Relaxed structures: Fm-3m Al(100) on I-42d AgGaSe2(110)

12 cells of Al(100) on 2 of AgGaSe2(110), with [011] along [1-10]; the film is strained by +0.2% and −2.6% in the plane and +1.5% along its normal. The learned potential PET-MAD placed the film on the substrate, for up to three pairs of terminations. DFT then relaxed up to 6 Å on each side of the interface, with the rest of the substrate held and the rest of the film rigid, and the same atoms of each slab alone.

The interface (Ag22Al72Ga22Se44), relaxed in r2SCAN+rVV10:
160
Lattice="5.17 6.6954 0 -8.6709 6.6954 0 0 0 48" pbc="T T F"
Se -4.032 6.029 6.922
Se 2.889 6.029 6.922
Se 0 2.494 7.583
Se -1.75 9.19 7.583
Ag -4.598 3.78 8.028
Ag 2.323 3.78 8.028
Ga -2.223 6.889 8.039
Ga 4.698 6.889 8.039
Ag -4.92 6.541 9.338
Ag 2.001 6.541 9.338
Se -0.65 5.835 9.487
Se -2.401 12.53 9.487
Ga -0.903 3.424 9.597
Ga -2.653 10.119 9.597
Se -3.149 2.532 9.786
Se -4.899 9.227 9.786
Se 0.272 2.64 11.582
Se -1.478 9.336 11.582
Ag -0.018 0.014 11.727
Ag -1.768 6.71 11.727
Ga -6.093 10.031 11.717
Ga 0.827 10.031 11.717
Se -4.227 5.754 11.808
Se 2.694 5.754 11.808
Se -5.082 9.103 13.697
Se 1.839 9.103 13.697
Ag -0.875 3.348 13.827
Ga -5.211 6.695 13.827
Ga 1.71 6.695 13.827
Ag -2.626 10.043 13.827
Se -7.508 5.961 13.957
Se -0.587 5.961 13.957
Se -4.047 5.961 15.812
Se 2.873 5.961 15.812
Ga 0 0 15.942
Ag -4.336 3.348 15.942
Ag 2.585 3.348 15.942
Ga -1.75 6.695 15.942
Se 0.129 2.408 16.072
Se -1.621 9.103 16.072
Se -0.746 5.755 17.926
Se -2.497 12.451 17.926
Ga -0.875 3.348 18.056
Ag -5.211 6.695 18.056
Ag 1.71 6.695 18.056
Ga -2.626 10.043 18.056
Se -3.172 2.614 18.186
Se -4.923 9.309 18.186
Se 0.288 2.614 20.041
Se -1.462 9.309 20.041
Ag 0 0 20.171
Ga -4.335 3.348 20.171
Ga 2.585 3.348 20.171
Ag -1.75 6.695 20.171
Se -4.206 5.755 20.301
Se 2.714 5.755 20.301
Se -5.082 9.103 22.156
Se 1.839 9.103 22.156
Ag -0.875 3.348 22.286
Ga -5.211 6.695 22.286
Ga 1.71 6.695 22.286
Ag -2.626 10.043 22.286
Se -7.508 5.961 22.416
Se -0.587 5.961 22.416
Se -4.021 5.959 24.248
Se 2.887 5.973 24.256
Ag 2.593 3.379 24.379
Ga -8.656 6.709 24.419
Ga -1.73 6.731 24.419
Se 0.164 2.423 24.483
Ag -4.252 3.352 24.46
Se -1.556 9.138 24.486
Ag -5.366 6.823 26.311
Ga -0.871 3.361 26.446
Ag 1.583 6.603 26.434
Se -0.878 5.781 26.496
Ga -2.552 10.059 26.488
Se -2.599 12.496 26.489
Se -3.085 2.486 26.632
Se -4.846 9.356 26.573
Se 0.532 2.641 28.297
Se -1.369 9.149 28.369
Se -4.449 5.614 28.512
Ga -4.112 3.196 28.717
Ga -5.728 10.057 28.702
Se 2.497 5.85 28.83
Ag -1.927 6.323 29.014
Ag -8.342 6.729 29.014
Al -0.086 2.522 30.811
Al -4.439 5.86 30.95
Al 3.488 6.957 30.928
Al -1.012 10.184 30.925
Al -2.13 4.248 30.963
Al 1.694 4.742 31.013
Al -6.625 7.468 31.026
Al 1.337 8.682 30.973
Al -4.801 9.604 31.001
Al -3.067 11.861 31.046
Al -0.402 6.447 31.06
Al -2.644 7.997 31.079
Al 1.887 2.734 32.931
Al -4.141 3.884 32.903
Al 3.646 4.972 32.92
Al 0.181 0.527 32.999
Al -1.942 2.225 32.965
Al -0.258 4.425 32.969
Al -6.325 5.526 32.965
Al -2.409 6.096 33.008
Al 1.518 6.691 32.952
Al -4.607 7.751 33.004
Al -0.673 8.341 32.974
Al -2.874 9.971 33.012
Al 1.695 4.708 34.925
Al -4.365 5.807 34.948
Al -0.908 10.288 34.94
Al -0.025 2.467 34.979
Al -2.188 4.134 34.974
Al -0.459 6.374 34.978
Al 3.422 6.932 34.959
Al -6.535 7.486 34.974
Al -2.634 8.043 34.982
Al 1.259 8.608 34.962
Al -4.818 9.718 34.974
Al -3.087 11.941 34.98
Al 0.193 0.514 37.016
Al -1.974 2.188 37.016
Al 1.917 2.745 37.016
Al -4.142 3.861 37.016
Al -0.251 4.419 37.016
Al 3.64 4.977 37.016
Al -6.31 5.535 37.016
Al -2.419 6.093 37.016
Al 1.472 6.651 37.016
Al -4.587 7.767 37.016
Al -0.696 8.325 37.016
Al -2.863 9.999 37.016
Al -0.028 2.468 39.05
Al -2.196 4.141 39.05
Al 1.696 4.699 39.05
Al -4.363 5.815 39.05
Al -0.472 6.373 39.05
Al 3.419 6.931 39.05
Al -6.531 7.489 39.05
Al -2.64 8.047 39.05
Al 1.251 8.605 39.05
Al -4.808 9.721 39.05
Al -0.917 10.279 39.05
Al -3.084 11.953 39.05
Al 0.195 0.513 41.097
Al -1.972 2.187 41.097
Al 1.919 2.745 41.097
Al -4.14 3.861 41.097
Al -0.249 4.419 41.097
Al 3.642 4.977 41.097
Al -6.308 5.535 41.097
Al -2.417 6.093 41.097
Al 1.474 6.651 41.097
Al -4.585 7.767 41.097
Al -0.693 8.325 41.097
Al -2.861 9.998 41.097

The strained slab of Fm-3m Al(100) alone (Al72), relaxed in r2SCAN+rVV10:
72
Lattice="5.17 6.6954 0 -8.6709 6.6954 0 0 0 24" pbc="T T F"
Al -0.03 2.485 6.973
Al -2.198 4.158 6.973
Al 1.693 4.716 6.973
Al -4.365 5.832 6.973
Al -0.474 6.39 6.973
Al 3.417 6.948 6.973
Al -6.533 7.506 6.973
Al -2.642 8.064 6.973
Al 1.249 8.622 6.973
Al -4.81 9.738 6.973
Al -0.919 10.296 6.973
Al -3.087 11.97 6.973
Al 0.192 0.532 8.992
Al -1.976 2.205 8.992
Al 1.915 2.763 8.992
Al -4.144 3.879 8.992
Al -0.252 4.437 8.992
Al 3.639 4.995 8.992
Al -6.311 5.553 8.992
Al -2.42 6.111 8.992
Al 1.471 6.669 8.992
Al -4.588 7.785 8.992
Al -0.697 8.343 8.992
Al -2.865 10.017 8.992
Al -0.03 2.484 10.974
Al -2.198 4.158 10.974
Al 1.693 4.716 10.974
Al -4.366 5.832 10.974
Al -0.475 6.39 10.974
Al 3.416 6.948 10.974
Al -6.534 7.506 10.974
Al -2.643 8.064 10.974
Al 1.249 8.622 10.974
Al -4.81 9.738 10.974
Al -0.919 10.296 10.974
Al -3.087 11.97 10.974
Al 0.191 0.531 13.016
Al -1.977 2.205 13.016
Al 1.915 2.763 13.016
Al -4.144 3.879 13.016
Al -0.253 4.437 13.016
Al 3.638 4.995 13.016
Al -6.312 5.553 13.016
Al -2.421 6.111 13.016
Al 1.47 6.669 13.016
Al -4.589 7.785 13.016
Al -0.698 8.343 13.016
Al -2.865 10.017 13.016
Al -0.03 2.485 15.05
Al -2.198 4.159 15.05
Al 1.693 4.717 15.05
Al -4.365 5.833 15.05
Al -0.474 6.391 15.05
Al 3.417 6.949 15.05
Al -6.533 7.507 15.05
Al -2.642 8.065 15.05
Al 1.249 8.623 15.05
Al -4.81 9.739 15.05
Al -0.919 10.297 15.05
Al -3.086 11.97 15.05
Al 0.193 0.531 17.097
Al -1.975 2.205 17.097
Al 1.917 2.763 17.097
Al -4.142 3.879 17.097
Al -0.251 4.437 17.097
Al 3.64 4.995 17.097
Al -6.31 5.553 17.097
Al -2.419 6.11 17.097
Al 1.472 6.668 17.097
Al -4.587 7.784 17.097
Al -0.696 8.342 17.097
Al -2.863 10.016 17.097
